Relaxed structures from a DFT study of a vacancy on an inner site of S in free-standing monolayer TiS3

They can include metastable forms and reference structures, such as a clean host or a free molecule. Learned potentials proposed many of the starting structures, and made any amorphous part.

A slab (S143Ti48), relaxed in HSE06:
191
Lattice="20.373 0 0 0 20.0266 0 0 0 22" pbc="T T F"
S 0 1.481 8.212
S 3.387 1.479 8.166
S 6.782 1.482 8.176
S 10.186 1.482 8.176
S 13.591 1.482 8.176
S 16.986 1.479 8.166
S 0 3.509 8.214
S 3.388 3.509 8.165
S 6.782 3.507 8.177
S 10.187 3.507 8.176
S 13.591 3.507 8.177
S 16.985 3.51 8.165
S 0 6.491 8.168
S 3.388 6.483 8.172
S 6.788 6.485 8.168
S 10.186 6.485 8.168
S 13.585 6.485 8.168
S 16.984 6.483 8.171
S -0.001 8.516 8.159
S 3.394 8.508 8.164
S 6.79 8.51 8.169
S 10.186 8.51 8.17
S 13.582 8.51 8.17
S 16.978 8.508 8.165
S 0 11.495 8.16
S 3.397 11.495 8.161
S 6.792 11.495 8.165
S 10.186 11.495 8.165
S 13.581 11.495 8.165
S 16.976 11.495 8.161
S 0 13.52 8.159
S 3.397 13.52 8.161
S 6.791 13.52 8.164
S 10.186 13.52 8.165
S 13.581 13.52 8.165
S 16.976 13.52 8.161
S 0 16.499 8.158
S 3.395 16.507 8.164
S 6.79 16.506 8.169
S 10.186 16.506 8.17
S 13.583 16.506 8.169
S 16.978 16.507 8.164
S 0 18.524 8.167
S 3.389 18.533 8.171
S 6.788 18.531 8.167
S 10.187 18.531 8.168
S 13.585 18.531 8.167
S 16.984 18.533 8.171
Ti 1.714 2.494 9.639
Ti 18.659 2.495 9.639
Ti 1.696 7.506 9.65
Ti 18.677 7.505 9.65
Ti 1.698 12.508 9.646
Ti 18.674 12.508 9.646
Ti 1.696 17.51 9.649
Ti 18.677 17.51 9.649
Ti 5.085 2.495 9.658
Ti 8.485 2.495 9.66
Ti 11.888 2.495 9.66
Ti 15.288 2.495 9.658
Ti 5.092 7.496 9.654
Ti 8.488 7.497 9.655
Ti 11.884 7.497 9.655
Ti 15.28 7.496 9.655
Ti 5.094 12.508 9.65
Ti 8.489 12.508 9.652
Ti 11.884 12.508 9.652
Ti 15.279 12.508 9.65
Ti 5.092 17.519 9.654
Ti 8.488 17.519 9.655
Ti 11.885 17.519 9.655
Ti 15.281 17.519 9.654
S 1.697 10.008 10.541
S 5.092 10.003 10.544
S 8.488 10.002 10.547
S 11.884 10.002 10.547
S 15.28 10.003 10.544
S 18.675 10.008 10.541
S 1.697 15.007 10.54
S 5.092 15.013 10.544
S 8.488 15.014 10.546
S 11.884 15.014 10.546
S 15.28 15.013 10.544
S 18.675 15.007 10.54
S 1.678 0.039 10.56
S 18.696 0.04 10.56
S 1.678 4.949 10.56
S 18.695 4.95 10.56
S 5.087 4.992 10.552
S 8.486 4.995 10.553
S 11.886 4.995 10.554
S 15.286 4.992 10.552
S 5.087 20.024 10.552
S 8.487 20.021 10.553
S 11.886 20.021 10.553
S 15.286 20.024 10.552
S 3.354 2.494 11.427
S 6.775 2.495 11.418
S 10.186 2.495 11.416
S 13.597 2.495 11.418
S 17.019 2.495 11.427
S 0 7.531 11.408
S 3.386 7.499 11.405
S 6.787 7.499 11.41
S 10.186 7.499 11.411
S 13.586 7.499 11.41
S 16.987 7.499 11.405
S 0 12.508 11.404
S 3.393 12.508 11.404
S 6.79 12.508 11.406
S 10.186 12.508 11.408
S 13.582 12.508 11.406
S 16.979 12.508 11.404
S 0 17.484 11.407
S 3.386 17.517 11.404
S 6.787 17.517 11.409
S 10.187 17.517 11.41
S 13.586 17.517 11.409
S 16.987 17.517 11.404
Ti 10.187 -0.001 12.308
Ti 3.385 5.006 12.311
Ti 6.783 4.992 12.309
Ti 10.186 4.991 12.309
Ti 13.589 4.992 12.309
Ti 16.987 5.006 12.311
Ti 0 5.134 12.273
Ti 0 10.016 12.302
Ti 3.394 10.005 12.298
Ti 6.79 10.003 12.302
Ti 10.186 10.002 12.303
Ti 13.583 10.003 12.302
Ti 16.978 10.005 12.299
Ti 0 14.999 12.301
Ti 3.394 15.01 12.298
Ti 6.79 15.013 12.301
Ti 10.186 15.014 12.303
Ti 13.583 15.013 12.301
Ti 16.978 15.011 12.298
Ti 0 19.88 12.273
Ti 3.386 20.01 12.311
Ti 6.784 20.024 12.309
Ti 13.589 20.024 12.309
Ti 16.988 20.01 12.31
S 1.632 1.01 13.701
S 18.742 1.01 13.701
S 1.631 3.979 13.702
S 18.741 3.979 13.702
S 5.061 0.996 13.804
S 8.48 1.005 13.799
S 11.893 1.005 13.799
S 15.312 0.996 13.804
S 5.061 3.993 13.804
S 8.48 3.984 13.799
S 11.893 3.984 13.799
S 15.311 3.993 13.804
S 1.73 6.006 13.841
S 5.111 6.017 13.789
S 8.492 6.008 13.788
S 11.88 6.008 13.788
S 15.261 6.017 13.789
S 18.643 6.006 13.842
S 1.692 8.99 13.776
S 5.086 8.993 13.788
S 8.486 8.991 13.79
S 11.886 8.991 13.79
S 15.286 8.993 13.788
S 18.68 8.99 13.776
S 1.701 11.016 13.793
S 5.093 11.018 13.784
S 8.488 11.016 13.787
S 11.884 11.016 13.787
S 15.28 11.018 13.784
S 18.671 11.016 13.793
S 1.701 14 13.793
S 5.093 13.998 13.784
S 8.488 14 13.787
S 11.885 14 13.787
S 15.28 13.998 13.784
S 18.671 14 13.793
S 1.692 16.026 13.775
S 5.086 16.023 13.788
S 8.486 16.025 13.79
S 11.886 16.025 13.79
S 15.286 16.023 13.788
S 18.681 16.026 13.775
S 1.731 19.009 13.842
S 5.112 18.999 13.789
S 8.493 19.008 13.787
S 11.881 19.008 13.787
S 15.261 18.999 13.789
S 18.642 19.009 13.841

A slab (S143Ti48, charge -1, net moment 1 μB), relaxed in r2SCAN+rVV10:
191
Lattice="20.407 0 0 0 20.027 0 0 0 22" pbc="T T F"
S 3.441 1.459 8.081
S 16.966 1.46 8.08
S 3.418 3.502 8.126
S 16.989 3.503 8.127
S 6.8 1.474 8.178
S 10.204 1.475 8.178
S 13.608 1.474 8.179
S 6.796 3.51 8.181
S 10.204 3.512 8.178
S 13.611 3.51 8.181
S 0 6.416 8.211
S 3.387 6.467 8.192
S 6.793 6.481 8.176
S 10.203 6.482 8.173
S 13.614 6.481 8.176
S 17.019 6.469 8.19
S 0 8.537 8.207
S 3.386 8.502 8.178
S 6.793 8.516 8.179
S 10.203 8.517 8.176
S 13.613 8.516 8.179
S 17.021 8.504 8.179
S 0 11.475 8.202
S 3.394 11.5 8.174
S 6.797 11.491 8.177
S 10.204 11.49 8.175
S 13.611 11.492 8.177
S 17.013 11.502 8.173
S 3.406 13.536 8.171
S 6.801 13.526 8.176
S 10.203 13.525 8.175
S 13.606 13.526 8.176
S 17.002 13.537 8.172
S 0 13.591 8.178
S 3.376 16.521 8.166
S 6.787 16.498 8.178
S 10.204 16.497 8.173
S 13.62 16.498 8.178
S 17.032 16.523 8.165
S 6.793 18.532 8.175
S 10.204 18.531 8.172
S 13.615 18.532 8.175
S 3.397 18.552 8.169
S 17.011 18.554 8.171
S 0 18.836 8.242
S 0 1.115 8.269
S 0 16.372 8.293
S 0 3.646 8.405
Ti 1.733 2.413 9.498
Ti 18.675 2.414 9.498
Ti 1.626 17.556 9.61
Ti 18.782 17.556 9.61
Ti 5.102 2.486 9.678
Ti 8.504 2.493 9.678
Ti 11.904 2.493 9.679
Ti 15.306 2.486 9.678
Ti 1.672 7.49 9.671
Ti 5.088 7.495 9.683
Ti 8.498 7.498 9.676
Ti 11.909 7.499 9.676
Ti 15.319 7.495 9.682
Ti 18.734 7.49 9.67
Ti 1.677 12.531 9.659
Ti 5.088 12.512 9.679
Ti 8.499 12.508 9.677
Ti 11.909 12.508 9.677
Ti 15.319 12.512 9.679
Ti 18.73 12.531 9.659
Ti 5.072 17.52 9.682
Ti 8.495 17.514 9.674
Ti 11.912 17.514 9.674
Ti 15.336 17.52 9.683
S 5.09 0.003 10.57
S 15.317 0.003 10.57
S 1.672 0.07 10.621
S 18.735 0.073 10.622
S 1.657 4.92 10.619
S 18.751 4.922 10.619
S 5.088 4.981 10.57
S 8.5 4.991 10.569
S 11.907 4.991 10.569
S 15.319 4.982 10.57
S 1.698 10.011 10.575
S 5.094 10.001 10.569
S 8.501 10 10.569
S 11.906 10 10.569
S 15.313 10.001 10.569
S 18.709 10.012 10.574
S 1.7 15.003 10.585
S 5.093 15.016 10.57
S 8.501 15.013 10.568
S 11.907 15.014 10.568
S 15.315 15.016 10.57
S 18.708 15.004 10.585
S 8.501 20.023 10.567
S 11.907 20.023 10.568
S 3.315 2.485 11.41
S 6.783 2.493 11.446
S 10.204 2.494 11.447
S 13.625 2.493 11.447
S 17.092 2.485 11.41
S 3.387 7.488 11.442
S 6.797 7.494 11.441
S 10.203 7.496 11.439
S 13.61 7.494 11.441
S 17.02 7.488 11.442
S 3.396 12.509 11.441
S 6.801 12.508 11.44
S 10.204 12.507 11.439
S 13.606 12.508 11.44
S 17.012 12.509 11.441
S 3.373 17.528 11.424
S 6.798 17.519 11.437
S 10.204 17.517 11.435
S 13.609 17.52 11.437
S 17.035 17.528 11.424
S 0 7.553 11.47
S 0 12.513 11.454
S 0.001 17.479 11.464
Ti 3.393 5.004 12.343
Ti 6.796 4.986 12.335
Ti 10.204 4.988 12.335
Ti 13.611 4.986 12.335
Ti 17.014 5.005 12.342
Ti 0.001 5.221 12.343
Ti 0 10.032 12.342
Ti 3.393 10.01 12.334
Ti 6.796 10.002 12.332
Ti 10.204 10.001 12.332
Ti 13.611 10.002 12.332
Ti 17.014 10.01 12.333
Ti 0 14.986 12.344
Ti 3.389 15.008 12.337
Ti 6.795 15.017 12.331
Ti 10.204 15.016 12.331
Ti 13.612 15.017 12.331
Ti 17.019 15.009 12.337
Ti 3.403 20.009 12.347
Ti 6.799 20.023 12.334
Ti 10.204 20.023 12.333
Ti 13.609 20.023 12.334
Ti 17.004 20.009 12.348
Ti 0 19.797 12.352
S 1.635 1.005 13.779
S 5.073 1.006 13.848
S 8.495 1.009 13.842
S 11.913 1.009 13.842
S 15.334 1.007 13.847
S 18.773 0.999 13.787
S 1.632 3.992 13.785
S 5.065 3.974 13.84
S 8.492 3.976 13.844
S 11.915 3.976 13.844
S 15.342 3.975 13.841
S 18.773 3.987 13.778
S 5.129 6.009 13.837
S 8.509 6.011 13.828
S 11.9 6.011 13.829
S 15.279 6.01 13.837
S 1.693 8.996 13.837
S 5.093 8.986 13.835
S 8.499 8.985 13.836
S 11.907 8.985 13.835
S 15.314 8.987 13.836
S 18.712 8.992 13.833
S 5.104 11.022 13.835
S 8.503 11.021 13.832
S 11.905 11.02 13.832
S 15.303 11.023 13.834
S 5.107 13.998 13.837
S 8.503 13.996 13.83
S 11.904 13.996 13.83
S 15.3 13.999 13.838
S 1.693 16.029 13.834
S 5.092 16.034 13.835
S 8.5 16.032 13.834
S 11.908 16.031 13.834
S 15.316 16.035 13.834
S 18.716 16.026 13.838
S 5.131 18.997 13.836
S 8.509 19.001 13.829
S 11.898 19.001 13.829
S 15.276 18.998 13.837
S 1.755 6.024 13.915
S 18.655 6.019 13.92
S 1.708 11.031 13.853
S 18.699 11.026 13.857
S 1.709 13.995 13.869
S 18.698 13.992 13.864
S 1.751 18.999 13.918
S 18.654 18.993 13.912

A slab (S143Ti48, charge -1, net moment 1 μB), relaxed in r2SCAN+rVV10:
191
Lattice="20.407 0 0 0 20.027 0 0 0 22" pbc="T T F"
S 3.417 1.474 8.128
S 16.986 1.474 8.13
S 3.422 3.517 8.131
S 16.986 3.517 8.13
S 0 8.524 8.146
S 3.399 8.513 8.149
S 17.008 8.515 8.149
S 0 11.49 8.149
S 3.403 11.491 8.149
S 17.004 11.491 8.149
S 0 13.525 8.147
S 3.398 16.504 8.148
S 17.009 16.504 8.149
S 6.803 1.476 8.157
S 10.203 1.476 8.16
S 13.602 1.475 8.16
S 20.405 1.474 8.205
S 0 3.515 8.194
S 6.804 3.513 8.161
S 10.203 3.513 8.16
S 13.603 3.512 8.157
S -0.002 6.489 8.159
S 3.39 6.478 8.165
S 6.797 6.482 8.152
S 10.203 6.482 8.153
S 13.608 6.482 8.154
S 17.014 6.479 8.164
S 6.801 8.518 8.154
S 10.203 8.517 8.153
S 13.606 8.517 8.152
S 6.804 11.491 8.151
S 10.204 11.491 8.152
S 13.603 11.49 8.152
S 3.403 13.526 8.15
S 6.804 13.526 8.152
S 10.203 13.526 8.153
S 13.603 13.526 8.151
S 17.004 13.527 8.15
S 0 16.49 8.151
S 6.801 16.499 8.153
S 10.204 16.499 8.154
S 13.607 16.498 8.155
S 0.001 18.526 8.156
S 3.392 18.539 8.167
S 6.799 18.534 8.154
S 10.204 18.534 8.153
S 13.609 18.533 8.153
S 17.015 18.539 8.167
Ti 1.765 2.497 9.601
Ti 18.639 2.498 9.601
Ti 5.121 2.494 9.659
Ti 8.507 2.494 9.664
Ti 11.899 2.495 9.664
Ti 15.285 2.495 9.659
Ti 1.698 7.511 9.655
Ti 5.103 7.5 9.658
Ti 8.503 7.5 9.657
Ti 11.903 7.5 9.657
Ti 15.303 7.501 9.658
Ti 18.706 7.512 9.654
Ti 1.703 12.508 9.65
Ti 5.105 12.508 9.654
Ti 8.504 12.508 9.656
Ti 11.903 12.508 9.656
Ti 15.302 12.508 9.655
Ti 18.704 12.508 9.65
Ti 1.699 17.505 9.656
Ti 5.104 17.516 9.658
Ti 8.504 17.516 9.657
Ti 11.904 17.516 9.658
Ti 15.304 17.516 9.659
Ti 18.708 17.506 9.655
S 1.7 10.009 10.545
S 5.1 10.002 10.547
S 8.502 10.003 10.548
S 11.904 10.003 10.548
S 15.306 10.003 10.547
S 18.706 10.01 10.545
S 1.701 15.006 10.546
S 5.101 15.013 10.547
S 8.503 15.013 10.549
S 11.905 15.014 10.549
S 15.307 15.014 10.547
S 18.706 15.006 10.545
S 5.096 0.002 10.551
S 15.311 0.002 10.551
S 1.668 0.054 10.567
S 18.74 0.054 10.568
S 1.667 4.935 10.566
S 18.738 4.937 10.565
S 5.096 4.988 10.55
S 8.502 4.994 10.553
S 11.905 4.994 10.553
S 15.31 4.988 10.55
S 8.501 20.022 10.553
S 11.905 20.022 10.553
S 3.345 2.494 11.431
S 6.786 2.495 11.436
S 10.203 2.495 11.435
S 13.62 2.495 11.436
S 17.061 2.496 11.431
S -0.001 7.538 11.427
S 3.392 7.492 11.419
S 6.8 7.497 11.423
S 10.203 7.498 11.424
S 13.607 7.498 11.423
S 17.014 7.494 11.419
S 0 12.508 11.42
S 3.401 12.508 11.42
S 6.802 12.508 11.421
S 10.203 12.508 11.423
S 13.605 12.508 11.422
S 17.006 12.508 11.42
S 0 17.477 11.428
S 3.393 17.523 11.419
S 6.8 17.519 11.424
S 10.203 17.518 11.424
S 13.607 17.519 11.424
S 17.015 17.523 11.42
Ti 13.603 -0.002 12.321
Ti 3.405 5.004 12.319
Ti 6.803 4.992 12.32
Ti 10.203 4.994 12.322
Ti 13.603 4.993 12.32
Ti 17.001 5.007 12.32
Ti -0.002 5.168 12.298
Ti 0 10.021 12.317
Ti 3.402 10.006 12.312
Ti 6.803 10.003 12.314
Ti 10.203 10.003 12.315
Ti 13.604 10.004 12.314
Ti 17.004 10.007 12.312
Ti 0 14.994 12.317
Ti 3.403 15.009 12.312
Ti 6.803 15.013 12.314
Ti 10.204 15.013 12.315
Ti 13.604 15.013 12.315
Ti 17.005 15.009 12.312
Ti 0.003 19.847 12.301
Ti 3.406 20.011 12.32
Ti 6.804 20.024 12.321
Ti 10.204 20.023 12.322
Ti 17.003 20.013 12.321
S 1.64 1.007 13.742
S 18.775 1.007 13.743
S 1.632 3.983 13.742
S 18.767 3.982 13.738
S 5.073 1.004 13.831
S 8.497 1.01 13.829
S 11.913 1.01 13.83
S 15.338 1.004 13.833
S 5.069 3.986 13.832
S 8.494 3.98 13.83
S 11.91 3.98 13.829
S 15.333 3.987 13.83
S 5.124 6.02 13.813
S 8.507 6.015 13.819
S 11.901 6.015 13.82
S 15.286 6.022 13.815
S 1.694 8.989 13.81
S 5.095 8.988 13.818
S 8.501 8.986 13.819
S 11.905 8.986 13.818
S 15.31 8.988 13.818
S 18.711 8.988 13.808
S 1.706 11.024 13.823
S 5.102 11.023 13.815
S 8.502 11.022 13.817
S 11.904 11.022 13.818
S 15.305 11.024 13.815
S 18.702 11.023 13.824
S 1.706 13.993 13.825
S 5.102 13.993 13.815
S 8.503 13.995 13.818
S 11.904 13.995 13.818
S 15.304 13.993 13.815
S 18.701 13.993 13.826
S 1.696 16.028 13.808
S 5.096 16.028 13.819
S 8.501 16.03 13.819
S 11.907 16.03 13.819
S 15.312 16.028 13.819
S 18.713 16.028 13.808
S 5.121 18.996 13.815
S 8.505 19.002 13.82
S 11.899 19.001 13.819
S 15.283 18.997 13.813
S 1.742 6.018 13.865
S 18.67 6.016 13.872
S 1.739 18.999 13.872
S 18.665 18.999 13.869

A slab (S143Ti48, charge -1, net moment 3 μB), relaxed in r2SCAN+rVV10:
191
Lattice="20.407 0 0 0 20.027 0 0 0 22" pbc="T T F"
S 3.424 1.474 8.121
S 16.98 1.474 8.12
S 3.417 3.516 8.132
S 16.987 3.517 8.13
S 0.001 13.518 8.147
S 0.002 16.484 8.133
S 3.4 16.495 8.138
S 6.803 16.494 8.143
S 10.206 16.495 8.144
S 13.608 16.494 8.144
S 17.01 16.497 8.138
S 0.003 18.519 8.136
S 3.395 18.531 8.146
S 6.801 18.529 8.14
S 10.206 18.53 8.141
S 13.611 18.53 8.14
S 17.017 18.532 8.146
S -0.001 1.478 8.174
S 6.804 1.478 8.154
S 10.202 1.478 8.155
S 13.6 1.478 8.153
S -0.001 3.519 8.219
S 6.801 3.515 8.159
S 10.202 3.514 8.159
S 13.603 3.515 8.157
S 3.387 6.476 8.173
S 6.794 6.482 8.159
S 10.201 6.483 8.158
S 13.608 6.483 8.158
S 17.015 6.477 8.172
S 20.404 6.49 8.161
S -0.002 8.526 8.163
S 3.394 8.51 8.16
S 6.797 8.516 8.165
S 10.201 8.517 8.164
S 13.606 8.518 8.164
S 17.009 8.511 8.16
S 0.001 11.483 8.155
S 3.403 11.482 8.159
S 6.803 11.484 8.16
S 10.204 11.485 8.161
S 13.606 11.485 8.161
S 17.005 11.483 8.158
S 3.404 13.517 8.15
S 6.804 13.519 8.158
S 10.204 13.52 8.16
S 13.604 13.52 8.157
S 17.005 13.519 8.151
Ti 1.767 2.486 9.595
Ti 18.637 2.486 9.594
Ti 1.7 17.5 9.639
Ti 5.104 17.512 9.646
Ti 8.505 17.512 9.647
Ti 11.906 17.513 9.647
Ti 15.307 17.513 9.646
Ti 18.711 17.5 9.639
Ti 5.12 2.493 9.657
Ti 8.507 2.494 9.66
Ti 11.898 2.494 9.66
Ti 15.285 2.494 9.656
Ti 1.696 7.507 9.666
Ti 5.099 7.497 9.668
Ti 8.501 7.498 9.666
Ti 11.902 7.499 9.665
Ti 15.304 7.498 9.667
Ti 18.707 7.508 9.666
Ti 1.702 12.504 9.654
Ti 5.103 12.504 9.661
Ti 8.504 12.503 9.663
Ti 11.904 12.504 9.663
Ti 15.305 12.505 9.661
Ti 18.706 12.505 9.654
S 15.314 -0.001 10.539
S 18.743 0.049 10.55
S 1.702 15.004 10.538
S 5.102 15.01 10.543
S 8.504 15.009 10.547
S 11.906 15.01 10.547
S 15.308 15.011 10.544
S 18.708 15.004 10.538
S 5.095 20.025 10.54
S 8.502 20.019 10.544
S 11.908 20.019 10.544
S 1.668 0.049 10.55
S 1.659 4.93 10.576
S 18.741 4.931 10.575
S 5.092 4.986 10.556
S 8.499 4.993 10.556
S 11.904 4.993 10.556
S 15.31 4.988 10.555
S 1.7 10.007 10.556
S 5.099 9.999 10.558
S 8.502 9.999 10.56
S 11.904 10 10.559
S 15.306 10 10.558
S 18.706 10.007 10.556
S 3.346 2.49 11.427
S 6.786 2.491 11.432
S 10.203 2.491 11.431
S 13.619 2.492 11.432
S 17.058 2.492 11.426
S -0.002 7.538 11.441
S 3.39 7.488 11.43
S 6.797 7.494 11.433
S 10.202 7.496 11.432
S 13.606 7.496 11.432
S 17.013 7.49 11.43
S 0.001 12.507 11.424
S 3.399 12.507 11.424
S 6.801 12.505 11.427
S 10.204 12.506 11.429
S 13.607 12.506 11.427
S 17.009 12.508 11.425
S 0.001 17.473 11.413
S 3.394 17.52 11.405
S 6.801 17.516 11.413
S 10.205 17.515 11.415
S 13.61 17.517 11.413
S 17.017 17.522 11.406
Ti 3.402 5.001 12.325
Ti 6.801 4.987 12.325
Ti 10.201 4.988 12.325
Ti 13.6 4.989 12.324
Ti 16.999 5.003 12.325
Ti 20.402 5.169 12.316
Ti -0.001 10.022 12.329
Ti 3.4 10.005 12.323
Ti 6.802 10 12.325
Ti 10.203 10 12.326
Ti 13.604 10.001 12.325
Ti 17.005 10.006 12.322
Ti 0.002 14.994 12.312
Ti 3.403 15.008 12.306
Ti 6.804 15.012 12.311
Ti 10.205 15.013 12.314
Ti 13.606 15.013 12.312
Ti 17.007 15.009 12.307
Ti 0.003 19.844 12.284
Ti 3.406 20.008 12.308
Ti 6.804 20.02 12.31
Ti 10.205 20.02 12.312
Ti 13.606 20.022 12.31
Ti 17.004 20.009 12.307
S 1.637 1.004 13.729
S 18.778 1.011 13.718
S 5.071 0.998 13.823
S 8.496 1.004 13.821
S 11.914 1.005 13.822
S 15.341 1 13.822
S 1.632 3.977 13.751
S 5.068 3.979 13.835
S 8.493 3.974 13.834
S 11.909 3.974 13.834
S 15.331 3.98 13.833
S 18.764 3.982 13.757
S 5.122 6.013 13.821
S 8.506 6.009 13.823
S 11.896 6.01 13.823
S 15.279 6.015 13.821
S 1.693 8.989 13.82
S 5.093 8.986 13.829
S 8.499 8.984 13.831
S 11.906 8.985 13.831
S 15.312 8.987 13.828
S 18.711 8.991 13.821
S 1.705 11.025 13.836
S 5.103 11.022 13.825
S 8.502 11.02 13.826
S 11.903 11.021 13.826
S 15.303 11.023 13.825
S 18.7 11.027 13.834
S 1.708 13.996 13.825
S 5.104 13.995 13.814
S 8.504 13.996 13.817
S 11.906 13.997 13.818
S 15.307 13.996 13.814
S 18.703 13.999 13.827
S 1.696 16.031 13.798
S 5.095 16.03 13.811
S 8.502 16.032 13.815
S 11.909 16.032 13.815
S 15.316 16.031 13.812
S 18.715 16.034 13.796
S 5.124 18.991 13.802
S 8.508 18.997 13.807
S 11.902 18.997 13.807
S 15.287 18.993 13.801
S 1.741 6.012 13.88
S 18.659 6.017 13.879
S 1.741 18.997 13.856
S 18.669 19.004 13.858

A slab (S143Ti48, charge -2), relaxed in r2SCAN+rVV10:
191
Lattice="20.407 0 0 0 20.027 0 0 0 22" pbc="T T F"
S 3.441 1.46 8.079
S 16.966 1.46 8.079
S 3.418 3.503 8.12
S 16.99 3.504 8.12
S 6.8 1.475 8.174
S 10.204 1.476 8.174
S 13.607 1.475 8.175
S 6.797 3.512 8.177
S 10.204 3.514 8.175
S 13.612 3.512 8.176
S 0.001 6.415 8.21
S 3.388 6.466 8.192
S 6.793 6.481 8.174
S 10.204 6.482 8.171
S 13.614 6.481 8.174
S 17.02 6.467 8.19
S 0 8.538 8.205
S 3.386 8.502 8.175
S 6.794 8.517 8.176
S 10.204 8.518 8.173
S 13.614 8.517 8.176
S 17.022 8.503 8.175
S 0 11.474 8.199
S 3.394 11.5 8.172
S 6.796 11.491 8.174
S 10.204 11.49 8.172
S 13.611 11.491 8.174
S 17.013 11.501 8.171
S 3.406 13.536 8.168
S 6.802 13.527 8.174
S 10.204 13.526 8.174
S 13.605 13.527 8.174
S 17.001 13.537 8.169
S 0 13.593 8.175
S 3.375 16.521 8.163
S 6.787 16.499 8.174
S 10.204 16.497 8.169
S 13.62 16.499 8.175
S 17.031 16.522 8.162
S 6.793 18.534 8.174
S 10.204 18.533 8.17
S 13.616 18.534 8.173
S 3.397 18.554 8.167
S 17.012 18.555 8.168
S 0 18.842 8.239
S 0 1.12 8.265
S 0 16.368 8.288
S 0.001 3.651 8.398
Ti 1.735 2.418 9.498
Ti 18.673 2.419 9.498
Ti 1.624 17.556 9.607
Ti 18.784 17.556 9.608
Ti 5.104 2.488 9.678
Ti 8.505 2.495 9.678
Ti 11.903 2.495 9.678
Ti 15.303 2.488 9.678
Ti 1.673 7.491 9.672
Ti 5.088 7.496 9.683
Ti 8.499 7.499 9.677
Ti 11.909 7.499 9.677
Ti 15.319 7.496 9.683
Ti 18.735 7.491 9.672
Ti 1.677 12.531 9.658
Ti 5.089 12.512 9.68
Ti 8.499 12.508 9.677
Ti 11.908 12.508 9.677
Ti 15.319 12.512 9.679
Ti 18.731 12.531 9.658
Ti 5.072 17.521 9.682
Ti 8.496 17.515 9.673
Ti 11.912 17.515 9.673
Ti 15.336 17.521 9.682
S 5.092 0.004 10.568
S 15.316 0.004 10.568
S 1.673 0.073 10.62
S 18.734 0.075 10.62
S 1.659 4.918 10.618
S 18.75 4.92 10.617
S 5.09 4.982 10.57
S 8.501 4.992 10.569
S 11.907 4.992 10.569
S 15.318 4.982 10.569
S 1.698 10.012 10.575
S 5.095 10.002 10.569
S 8.501 10.001 10.569
S 11.907 10.001 10.569
S 15.313 10.002 10.569
S 18.71 10.012 10.575
S 1.699 15.003 10.583
S 5.093 15.017 10.569
S 8.501 15.015 10.567
S 11.907 15.015 10.567
S 15.315 15.017 10.569
S 18.708 15.004 10.583
S 8.501 20.023 10.567
S 11.907 20.023 10.567
S 3.316 2.486 11.408
S 6.782 2.494 11.446
S 10.204 2.494 11.447
S 13.626 2.494 11.446
S 17.092 2.487 11.408
S 3.388 7.489 11.442
S 6.798 7.495 11.441
S 10.204 7.497 11.439
S 13.61 7.495 11.441
S 17.02 7.489 11.442
S 3.395 12.51 11.44
S 6.801 12.509 11.44
S 10.204 12.508 11.439
S 13.606 12.509 11.44
S 17.012 12.51 11.44
S 3.372 17.529 11.421
S 6.798 17.52 11.436
S 10.204 17.518 11.434
S 13.61 17.52 11.436
S 17.035 17.529 11.421
S 0 7.553 11.47
S 0 12.514 11.452
S 0.001 17.479 11.461
Ti 3.394 5.005 12.342
Ti 6.797 4.987 12.334
Ti 10.204 4.988 12.335
Ti 13.611 4.987 12.334
Ti 17.014 5.006 12.341
Ti 0.002 5.224 12.339
Ti 0 10.033 12.342
Ti 3.393 10.01 12.333
Ti 6.797 10.002 12.331
Ti 10.204 10.002 12.332
Ti 13.611 10.002 12.331
Ti 17.015 10.01 12.332
Ti 0 14.986 12.342
Ti 3.389 15.009 12.334
Ti 6.795 15.018 12.329
Ti 10.204 15.017 12.329
Ti 13.613 15.018 12.329
Ti 17.019 15.009 12.334
Ti -0.001 19.797 12.346
Ti 3.403 20.01 12.344
Ti 6.799 20.025 12.333
Ti 10.204 20.025 12.332
Ti 13.608 20.025 12.333
Ti 17.004 20.01 12.345
S 1.634 1.006 13.779
S 5.071 1.007 13.849
S 8.494 1.01 13.844
S 11.913 1.01 13.844
S 15.335 1.008 13.848
S 18.773 1 13.786
S 1.634 3.994 13.787
S 5.066 3.974 13.843
S 8.493 3.977 13.847
S 11.916 3.977 13.847
S 15.344 3.975 13.844
S 18.775 3.988 13.779
S 5.13 6.01 13.839
S 8.509 6.012 13.83
S 11.899 6.012 13.83
S 15.279 6.011 13.838
S 1.694 8.997 13.84
S 5.093 8.986 13.837
S 8.5 8.985 13.838
S 11.908 8.985 13.838
S 15.315 8.987 13.838
S 18.713 8.992 13.835
S 5.104 11.023 13.837
S 8.503 11.022 13.834
S 11.905 11.021 13.834
S 15.304 11.024 13.836
S 5.107 13.999 13.836
S 8.504 13.997 13.83
S 11.904 13.997 13.83
S 15.3 14 13.837
S 1.692 16.031 13.834
S 5.091 16.035 13.836
S 8.499 16.033 13.836
S 11.908 16.033 13.836
S 15.317 16.036 13.835
S 18.716 16.027 13.839
S 5.131 18.997 13.836
S 8.51 19.002 13.83
S 11.898 19.002 13.83
S 15.277 18.998 13.837
S 1.755 6.026 13.917
S 18.655 6.02 13.921
S 1.708 11.032 13.855
S 18.699 11.028 13.86
S 1.71 13.996 13.87
S 18.697 13.992 13.865
S 1.751 18.999 13.917
S 18.655 18.993 13.912
